Relaxed structures from a DFT study of the aqueous cleavage of the Si-Si bond of Si(OH)-Si across the dimer of a nine-atom cage cut from Si(100) and capped with H (a cluster model of silicon) by F⁻; 3 further explicit waters

They can include metastable forms and fragments. Learned potentials proposed many of the starting structures.

The reactants' complex (1 F, 20 H, 4 O and 9 Si atoms, charge -1, singlet), relaxed in B3LYP-D4 in a continuum of water:
34
pbc="F F F"
O -0.938 2.112 -0.934
Si -0.543 0.836 0.051
Si 1.693 0.093 -0.081
Si 1.511 -2.072 0.819
Si 0.817 -1.963 3.063
Si -1.161 -0.711 3.289
Si -0.844 1.404 2.317
Si -2.817 -1.548 1.849
Si -1.828 -1.153 -0.249
Si -0.27 -2.903 -0.467
F -0.339 1.889 -3.346
O 2.097 2.769 -3.084
O -0.138 -0.679 -3.773
O 1.19 4.029 -0.731
H -0.731 2.016 -1.929
H 2.644 0.963 0.663
H 2.163 -0.006 -1.493
H 2.761 -2.876 0.707
H 0.596 -3.344 3.577
H 1.888 -1.342 3.893
H -1.576 -0.653 4.719
H 0.316 2.149 2.877
H -2.068 2.232 2.511
H -3.137 -2.985 2.072
H -4.07 -0.761 2.03
H -2.812 -1.076 -1.365
H -0.808 -4.195 0.04
H 0.167 -3.105 -1.876
H 1.181 2.402 -3.231
H 2.641 1.998 -2.866
H -0.201 0.299 -3.605
H 0.615 -0.974 -3.241
H 1.631 3.651 -1.525
H 0.368 3.503 -0.679

The products' complex (1 F, 20 H, 4 O and 9 Si atoms, charge -1, singlet), relaxed in B3LYP-D4 in a continuum of water:
34
pbc="F F F"
O 1.135 0.868 1.7
Si -0.156 1.768 1.505
Si -2.172 0.589 1.903
Si -2.799 -0.769 0.092
Si -2.947 0.542 -1.849
Si -0.853 1.477 -2.344
Si -0.187 2.883 -0.584
Si 0.656 -0.264 -2.799
Si 0.78 -1.912 -1.129
Si -1.327 -2.553 -0.312
F -0.187 2.997 2.622
O 1.389 -1.39 2.992
O 3.411 0.962 0.417
O 4.027 -1.345 1.948
H 2.508 0.971 0.865
H -2.053 -0.252 3.129
H -3.296 1.544 2.131
H -4.142 -1.359 0.377
H -3.951 1.626 -1.651
H -3.409 -0.296 -2.992
H -0.974 2.292 -3.591
H -1.154 4.021 -0.557
H 1.156 3.455 -0.895
H 0.212 -0.923 -4.061
H 2.019 0.288 -3.044
H 1.448 -3.115 -1.704
H -1.963 -3.44 -1.327
H -1.145 -3.358 0.93
H 1.223 -0.525 2.501
H 0.851 -2.05 2.531
H 3.233 0.717 -0.503
H 1.621 -1.425 -0.011
H 3.909 -0.564 1.364
H 3.137 -1.461 2.35

An intermediate (1 F, 20 H, 4 O and 9 Si atoms, charge -1, singlet), relaxed in B3LYP-D4 in a continuum of water:
34
pbc="F F F"
O 1.773 1.102 1.601
Si 1.103 -0.117 0.595
Si 1.681 -2.412 0.515
Si 0.057 -3.271 -0.963
Si -2 -3.425 0.161
Si -2.523 -1.366 1.157
Si -0.646 -0.522 2.294
Si -2.637 0.279 -0.511
Si -0.396 0.342 -1.206
Si -0.13 -1.563 -2.561
F 2.475 0.234 -0.583
O 3.049 2.754 -1.499
O 0.142 3.332 1.637
O 0.825 4.324 -0.821
H 2.595 1.475 1.244
H 3.035 -2.725 -0.032
H 1.581 -3.11 1.83
H 0.418 -4.597 -1.547
H -1.917 -4.484 1.209
H -3.07 -3.845 -0.791
H -3.788 -1.492 1.941
H -0.283 -1.438 3.425
H -1.151 0.72 2.972
H -3.584 -0.012 -1.625
H -3.061 1.574 0.1
H -0.065 1.578 -1.973
H 1.125 -1.477 -3.363
H -1.25 -1.794 -3.519
H 2.828 1.851 -1.189
H 2.266 3.3 -1.263
H 0.7 2.52 1.698
H -0.772 3.013 1.68
H 1.08 5.249 -0.683
H 0.54 4.002 0.071

An intermediate (1 F, 20 H, 4 O and 9 Si atoms, charge -1, singlet), relaxed in B3LYP-D4 in a continuum of water:
34
pbc="F F F"
O 1.285 -2.588 -0.447
Si 0.07 -1.737 -1.166
Si -1.625 -1.18 0.389
Si -2.572 0.946 0.068
Si -2.357 1.551 -2.188
Si -0.092 1.924 -2.672
Si 1.074 -0.113 -2.553
Si 0.89 3.303 -1.045
Si 0.946 2.086 0.975
Si -1.344 2.395 1.448
F -0.687 -2.758 -2.219
O 2.625 -0.849 1.429
O 0.599 -4.103 1.609
O 1.293 -2.181 3.417
H 1.044 -3.222 0.295
H -1.06 -1.281 1.763
H -2.663 -2.246 0.264
H -4.024 0.862 0.415
H -2.929 0.501 -3.079
H -3.127 2.803 -2.443
H 0.032 2.442 -4.068
H 2.468 0.113 -2.08
H 1.164 -0.748 -3.901
H 0.182 4.625 -1.08
H 2.262 3.6 -1.573
H 1.471 3.212 1.86
H -1.935 3.767 1.305
H -1.701 1.979 2.844
H 2.316 -1.438 0.71
H 2.138 0.002 1.266
H 0.835 -3.478 2.344
H 1.152 -4.887 1.747
H 0.488 -1.677 3.612
H 1.783 -1.626 2.755

A reactant or product on its own (1 F, 15 H, 1 O and 9 Si atoms, singlet), relaxed in B3LYP-D4 in a continuum of water:
26
pbc="F F F"
O 0.468 2.24 2.882
Si 0.754 2.377 1.26
F 1.359 3.878 0.987
Si -1.368 2.205 0.268
Si -2.134 -0.02 0.44
Si -2.262 -0.894 -1.735
Si -0.119 -0.826 -2.69
Si 1.307 -2.219 -1.451
Si 1.47 -1.368 0.729
Si -0.663 -1.336 1.715
Si 2.375 0.807 0.588
H 1.207 2.087 3.493
H -1.275 2.605 -1.162
H -2.298 3.137 0.963
H -3.481 -0.02 1.078
H -3.225 -0.093 -2.54
H -2.743 -2.303 -1.703
H 0.394 0.569 -2.61
H -0.154 -1.228 -4.123
H 2.661 -2.272 -2.069
H 0.751 -3.601 -1.431
H 2.381 -2.218 1.548
H -0.578 -0.814 3.106
H -1.19 -2.728 1.776
H 2.808 1.096 -0.806
H 3.555 0.938 1.488
